Relaxed structures from a DFT study of HCN adsorbed on Si-terminated C49-TiSi2(021) (axes a < c < b)

They can include metastable forms and reference structures, such as a clean host or a free molecule. Learned potentials proposed many of the starting structures, and made any amorphous part.

A slab (CHNSi60Ti30), relaxed in rev-vdW-DF2 with the first 50 atoms held:
93
Lattice="11.7086 0 0 -1.6479 11.592 0 0 0 22.5" pbc="T T F"
Si 1.822 2.099 6
Si 10.859 4.418 6
Si 8.188 6.736 6
Si 5.517 9.055 6
Si 2.845 11.373 6
Si 8.806 2.053 6.371
Si 6.135 4.371 6.371
Si 3.464 6.689 6.371
Si 0.793 9.008 6.371
Si 9.83 11.326 6.371
Ti 7.108 0.096 7.026
Ti 4.437 2.414 7.026
Ti 1.766 4.732 7.026
Ti -0.906 7.051 7.026
Ti 8.132 9.369 7.026
Ti 11.299 2.226 7.299
Ti 8.627 4.544 7.299
Ti 5.956 6.863 7.299
Ti 3.285 9.181 7.299
Ti 0.614 11.499 7.299
Si 9.6 0.269 7.954
Si 6.929 2.587 7.954
Si 4.258 4.906 7.954
Si 1.586 7.224 7.954
Si -1.085 9.543 7.954
Si 4.876 0.222 8.325
Si 2.205 2.541 8.325
Si -0.466 4.859 8.325
Si 8.571 7.177 8.325
Si 5.9 9.496 8.325
Si 0.732 0.844 9.162
Si 9.77 3.162 9.162
Si 7.098 5.481 9.162
Si 4.427 7.799 9.162
Si 1.756 10.117 9.162
Si 7.717 0.797 9.533
Si 5.045 3.115 9.533
Si 2.374 5.434 9.533
Si -0.297 7.752 9.533
Si 8.74 10.07 9.533
Ti 3.347 1.158 10.188
Ti 0.676 3.477 10.188
Ti 9.713 5.795 10.188
Ti 7.042 8.114 10.188
Ti 4.371 10.432 10.188
Ti 10.209 0.97 10.46
Ti 7.538 3.289 10.46
Ti 4.866 5.607 10.46
Ti 2.195 7.926 10.46
Ti -0.476 10.244 10.46
Si 5.864 1.331 11.122
Si 3.158 3.655 11.086
Si 0.506 5.965 11.146
Si 9.539 8.293 11.138
Si 6.866 10.611 11.139
Si 1.119 1.302 11.502
Si 10.174 3.623 11.532
Si 7.527 5.971 11.541
Si 4.854 8.291 11.513
Si 2.17 10.584 11.51
Si 6.096 4.297 12.345
Si 3.382 6.607 12.316
Si 0.698 8.89 12.318
Si 9.723 11.22 12.335
Si 8.673 1.955 12.358
Si 3.925 1.782 12.643
Si 1.296 4.149 12.846
Si 10.296 6.459 12.817
Si 7.624 8.791 12.818
Si 4.947 11.109 12.802
Ti 3.243 9.122 13.332
Ti 0.569 11.427 13.329
Ti 11.278 2.191 13.404
Ti 8.576 4.48 13.398
Ti 5.901 6.838 13.371
Ti 3.865 4.346 13.479
Ti 6.297 2.09 13.65
Ti 1.131 6.688 13.614
Ti 10.161 9.013 13.608
Ti 7.472 11.339 13.621
Si 4.759 0.07 14.31
Si 2.309 2.35 14.379
Si -0.531 4.769 14.367
Si 8.52 7.117 14.38
Si 5.812 9.42 14.363
Si 3.571 6.738 14.635
Si 0.883 9.095 14.633
Si 8.807 2.158 14.676
Si 9.901 11.417 14.656
Si 6.215 4.594 14.819
N 4.992 3.263 14.976
C 3.661 3.238 15.386
H 3.394 3.796 16.292

A slab (CHNSi60Ti30), relaxed in rev-vdW-DF2 with the first 50 atoms held:
93
Lattice="11.7086 0 0 -1.6479 11.592 0 0 0 22.5" pbc="T T F"
Si 1.822 2.099 6
Si 10.859 4.418 6
Si 8.188 6.736 6
Si 5.517 9.055 6
Si 2.845 11.373 6
Si 8.806 2.053 6.371
Si 6.135 4.371 6.371
Si 3.464 6.689 6.371
Si 0.793 9.008 6.371
Si 9.83 11.326 6.371
Ti 7.108 0.096 7.026
Ti 4.437 2.414 7.026
Ti 1.766 4.732 7.026
Ti -0.906 7.051 7.026
Ti 8.132 9.369 7.026
Ti 11.299 2.226 7.299
Ti 8.627 4.544 7.299
Ti 5.956 6.863 7.299
Ti 3.285 9.181 7.299
Ti 0.614 11.499 7.299
Si 9.6 0.269 7.954
Si 6.929 2.587 7.954
Si 4.258 4.906 7.954
Si 1.586 7.224 7.954
Si -1.085 9.543 7.954
Si 4.876 0.222 8.325
Si 2.205 2.541 8.325
Si -0.466 4.859 8.325
Si 8.571 7.177 8.325
Si 5.9 9.496 8.325
Si 0.732 0.844 9.162
Si 9.77 3.162 9.162
Si 7.098 5.481 9.162
Si 4.427 7.799 9.162
Si 1.756 10.117 9.162
Si 7.717 0.797 9.533
Si 5.045 3.115 9.533
Si 2.374 5.434 9.533
Si -0.297 7.752 9.533
Si 8.74 10.07 9.533
Ti 3.347 1.158 10.188
Ti 0.676 3.477 10.188
Ti 9.713 5.795 10.188
Ti 7.042 8.114 10.188
Ti 4.371 10.432 10.188
Ti 10.209 0.97 10.46
Ti 7.538 3.289 10.46
Ti 4.866 5.607 10.46
Ti 2.195 7.926 10.46
Ti -0.476 10.244 10.46
Si 5.842 1.349 11.131
Si 3.171 3.65 11.135
Si 0.493 5.96 11.11
Si 9.554 8.294 11.121
Si 6.868 10.61 11.134
Si 1.17 1.331 11.518
Si 10.191 3.658 11.518
Si 7.5 5.96 11.507
Si 4.802 8.235 11.489
Si 2.189 10.584 11.523
Si 8.712 1.975 12.318
Si 6.029 4.275 12.326
Si 0.725 8.9 12.328
Si 9.773 11.225 12.318
Si 3.358 6.582 12.418
Si 3.926 1.816 12.818
Si 1.242 4.13 12.784
Si 10.258 6.451 12.778
Si 7.67 8.802 12.773
Si 4.958 11.15 12.779
Ti 11.255 2.17 13.322
Ti 8.55 4.508 13.333
Ti 0.593 11.424 13.346
Ti 5.887 6.877 13.374
Ti 3.329 9.071 13.449
Ti 1.015 6.649 13.534
Ti 6.457 2.08 13.605
Ti 3.768 4.338 13.598
Ti 10.178 9.005 13.613
Ti 7.555 11.401 13.585
Si -0.596 4.735 14.325
Si 8.52 7.073 14.344
Si 4.807 0.137 14.373
Si 2.107 2.422 14.35
Si 6.084 9.699 14.497
Si 8.892 2.19 14.633
Si 6.149 4.524 14.647
Si 9.961 11.429 14.632
N 5.117 8.285 14.747
Si 0.917 9.017 14.651
Si 3.142 6.542 14.889
C 3.951 8.104 15.453
H 3.734 8.718 16.336
